Relaxed point defects in NiCo3Si8 (Pm-3m)

Each is one defect in a periodic cell, named by the atoms that it adds and removes. Nearby atoms may have rearranged, and its site needn't be the most stable one. Unless it was free, the lattice is the bulk crystal's, which may come from another functional.

One Co vacancy (Co23Ni8Si64), relaxed in r2SCAN:
95
Lattice="10.6467 0 0 0 10.6467 0 0 0 10.6467" pbc="T T T"
Ni 0 0.016 0.016
Ni 5.323 0.005 0.005
Co 2.622 2.662 0.031
Co 8.025 2.662 0.031
Ni 0 5.308 0.016
Ni 5.323 5.318 0.005
Co 2.668 7.985 0.002
Co 7.979 7.985 0.002
Si 3.985 1.34 1.34
Si 6.661 1.34 1.34
Si 3.985 3.983 1.34
Si 6.661 3.983 1.34
Si 1.344 6.677 1.336
Si 9.303 6.677 1.336
Si 1.344 9.293 1.336
Si 9.303 9.293 1.336
Si 1.297 1.363 1.363
Si 9.349 1.363 1.363
Si 1.297 3.96 1.363
Si 9.349 3.96 1.363
Si 3.971 6.654 1.35
Si 6.676 6.654 1.35
Si 3.971 9.316 1.35
Si 6.676 9.316 1.35
Co 2.622 0.031 2.662
Co 8.025 0.031 2.662
Co 5.323 2.662 2.662
Co 2.622 5.292 2.662
Co 8.025 5.292 2.662
Co 0 7.985 2.662
Co 5.323 7.985 2.662
Si 3.985 1.34 3.983
Si 6.661 1.34 3.983
Si 1.297 1.363 3.96
Si 9.349 1.363 3.96
Si 1.297 3.96 3.96
Si 3.985 3.983 3.983
Si 6.661 3.983 3.983
Si 9.349 3.96 3.96
Si 1.344 6.677 3.987
Si 3.971 6.654 3.973
Si 6.676 6.654 3.973
Si 9.303 6.677 3.987
Si 1.344 9.293 3.987
Si 3.971 9.316 3.973
Si 6.676 9.316 3.973
Si 9.303 9.293 3.987
Ni 0 0.016 5.308
Ni 5.323 0.005 5.318
Co 2.622 2.662 5.292
Co 8.025 2.662 5.292
Ni 0 5.308 5.308
Ni 5.323 5.318 5.318
Co 2.668 7.985 5.322
Co 7.979 7.985 5.322
Si 1.344 1.336 6.677
Si 9.303 1.336 6.677
Si 3.971 1.35 6.654
Si 6.676 1.35 6.654
Si 1.344 3.987 6.677
Si 3.971 3.973 6.654
Si 6.676 3.973 6.654
Si 9.303 3.987 6.677
Si 1.346 6.659 6.659
Si 3.988 6.665 6.665
Si 6.659 6.665 6.665
Si 9.301 6.659 6.659
Si 1.346 9.311 6.659
Si 3.988 9.305 6.665
Si 6.659 9.305 6.665
Si 9.301 9.311 6.659
Co 2.668 0.002 7.985
Co 7.979 0.002 7.985
Co 0 2.662 7.985
Co 5.323 2.662 7.985
Co 2.668 5.322 7.985
Co 7.979 5.322 7.985
Co 0 7.985 7.985
Co 5.323 7.985 7.985
Si 1.344 1.336 9.293
Si 9.303 1.336 9.293
Si 3.971 1.35 9.316
Si 6.676 1.35 9.316
Si 1.344 3.987 9.293
Si 3.971 3.973 9.316
Si 6.676 3.973 9.316
Si 9.303 3.987 9.293
Si 1.346 6.659 9.311
Si 3.988 6.665 9.305
Si 6.659 6.665 9.305
Si 9.301 6.659 9.311
Si 1.346 9.311 9.311
Si 3.988 9.305 9.305
Si 6.659 9.305 9.305
Si 9.301 9.311 9.311

One Ni vacancy (Co24Ni7Si64), relaxed in r2SCAN:
95
Lattice="10.6467 0 0 0 10.6467 0 0 0 10.6467" pbc="T T T"
Ni 5.323 0 0
Co 2.636 2.636 0
Co 8.011 2.636 0
Ni 0 5.323 0
Ni 5.323 5.323 0
Co 2.636 8.011 0
Co 8.011 8.011 0
Si 1.31 1.31 1.31
Si 3.986 1.344 1.344
Si 6.66 1.344 1.344
Si 9.337 1.31 1.31
Si 1.344 3.986 1.344
Si 3.973 3.973 1.337
Si 6.674 3.973 1.337
Si 9.302 3.986 1.344
Si 1.344 6.66 1.344
Si 3.973 6.674 1.337
Si 6.674 6.674 1.337
Si 9.302 6.66 1.344
Si 1.31 9.337 1.31
Si 3.986 9.302 1.344
Si 6.66 9.302 1.344
Si 9.337 9.337 1.31
Co 2.636 0 2.636
Co 8.011 0 2.636
Co 0 2.636 2.636
Co 0 8.011 2.636
Co 5.323 2.661 2.661
Co 2.661 5.323 2.661
Co 7.986 5.323 2.661
Co 5.323 7.986 2.661
Si 1.344 1.344 3.986
Si 3.973 1.337 3.973
Si 6.674 1.337 3.973
Si 9.302 1.344 3.986
Si 1.337 3.973 3.973
Si 3.983 3.983 3.983
Si 6.664 3.983 3.983
Si 9.31 3.973 3.973
Si 1.337 6.674 3.973
Si 3.983 6.664 3.983
Si 6.664 6.664 3.983
Si 9.31 6.674 3.973
Si 1.344 9.302 3.986
Si 3.973 9.31 3.973
Si 6.674 9.31 3.973
Si 9.302 9.302 3.986
Ni 0 0 5.323
Ni 5.323 0 5.323
Co 2.661 2.661 5.323
Co 7.986 2.661 5.323
Ni 0 5.323 5.323
Ni 5.323 5.323 5.323
Co 2.661 7.986 5.323
Co 7.986 7.986 5.323
Si 1.344 1.344 6.66
Si 3.973 1.337 6.674
Si 6.674 1.337 6.674
Si 9.302 1.344 6.66
Si 1.337 3.973 6.674
Si 3.983 3.983 6.664
Si 6.664 3.983 6.664
Si 9.31 3.973 6.674
Si 1.337 6.674 6.674
Si 3.983 6.664 6.664
Si 6.664 6.664 6.664
Si 9.31 6.674 6.674
Si 1.344 9.302 6.66
Si 3.973 9.31 6.674
Si 6.674 9.31 6.674
Si 9.302 9.302 6.66
Co 2.636 0 8.011
Co 8.011 0 8.011
Co 0 2.636 8.011
Co 5.323 2.661 7.986
Co 2.661 5.323 7.986
Co 7.986 5.323 7.986
Co 0 8.011 8.011
Co 5.323 7.986 7.986
Si 1.31 1.31 9.337
Si 3.986 1.344 9.302
Si 6.66 1.344 9.302
Si 9.337 1.31 9.337
Si 1.344 3.986 9.302
Si 3.973 3.973 9.31
Si 6.674 3.973 9.31
Si 9.302 3.986 9.302
Si 1.344 6.66 9.302
Si 3.973 6.674 9.31
Si 6.674 6.674 9.31
Si 9.302 6.66 9.302
Si 1.31 9.337 9.337
Si 3.986 9.302 9.302
Si 6.66 9.302 9.302
Si 9.337 9.337 9.337

One Si vacancy (Co24Ni8Si63), relaxed in r2SCAN:
95
Lattice="10.6467 0 0 0 10.6467 0 0 0 10.6467" pbc="T T T"
Ni 5.306 5.306 0.007
Co 8.004 8.004 0.005
Ni 0.077 0.077 0.077
Co 2.601 2.601 0.06
Si 4.013 1.343 1.343
Si 6.663 1.342 1.342
Si 9.268 1.341 1.341
Si 1.343 4.013 1.343
Si 6.667 3.984 1.343
Si 9.325 3.96 1.33
Si 1.342 6.663 1.342
Si 3.984 6.667 1.343
Si 6.665 6.665 1.342
Si 9.303 6.667 1.342
Si 1.341 9.268 1.341
Si 3.96 9.325 1.33
Si 6.667 9.303 1.342
Si 9.328 9.328 1.349
Si 3.964 3.964 1.353
Co 2.601 0.06 2.601
Co 0.06 2.601 2.601
Co 5.34 2.673 2.673
Co 2.673 5.34 2.673
Co 8.006 5.305 2.654
Co 5.305 8.006 2.654
Co 10.636 7.966 2.671
Co 7.966 10.636 2.671
Si 9.351 3.937 3.937
Si 3.937 9.351 3.937
Si 1.343 1.343 4.013
Si 6.667 1.343 3.984
Si 9.325 1.33 3.96
Si 3.964 1.353 3.964
Si 1.353 3.964 3.964
Si 3.988 3.988 3.988
Si 6.678 3.987 3.987
Si 1.343 6.667 3.984
Si 3.987 6.678 3.987
Si 6.664 6.664 3.962
Si 9.299 6.657 3.988
Si 1.33 9.325 3.96
Si 6.657 9.299 3.988
Si 9.295 9.295 3.987
Ni 5.306 0.007 5.306
Co 2.673 2.673 5.34
Co 8.006 2.654 5.305
Ni 0.007 5.306 5.306
Ni 5.329 5.329 5.329
Co 2.654 8.006 5.305
Co 7.978 7.978 5.329
Ni 10.636 10.636 5.341
Si 1.342 1.342 6.663
Si 3.984 1.343 6.667
Si 6.665 1.342 6.665
Si 9.303 1.342 6.667
Si 1.343 3.984 6.667
Si 3.987 3.987 6.678
Si 6.664 3.962 6.664
Si 9.299 3.988 6.657
Si 1.342 6.665 6.665
Si 3.962 6.664 6.664
Si 6.667 6.667 6.667
Si 9.324 6.665 6.665
Si 1.342 9.303 6.667
Si 3.988 9.299 6.657
Si 6.665 9.324 6.665
Si 9.298 9.298 6.671
Co 8.004 0.005 8.004
Co 5.305 2.654 8.006
Co 10.636 2.671 7.966
Co 2.654 5.305 8.006
Co 7.978 5.329 7.978
Co 0.005 8.004 8.004
Co 5.329 7.978 7.978
Co 2.671 10.636 7.966
Si 1.341 1.341 9.268
Si 3.96 1.33 9.325
Si 6.667 1.342 9.303
Si 9.328 1.349 9.328
Si 1.33 3.96 9.325
Si 6.657 3.988 9.299
Si 9.295 3.987 9.295
Si 1.342 6.667 9.303
Si 3.988 6.657 9.299
Si 6.665 6.665 9.324
Si 9.298 6.671 9.298
Si 1.349 9.328 9.328
Si 3.987 9.295 9.295
Si 6.671 9.298 9.298
Si 9.342 9.342 9.342
Si 3.937 3.937 9.351
Co 7.966 2.671 10.636
Ni 10.636 5.341 10.636
Co 2.671 7.966 10.636
Ni 5.341 10.636 10.636
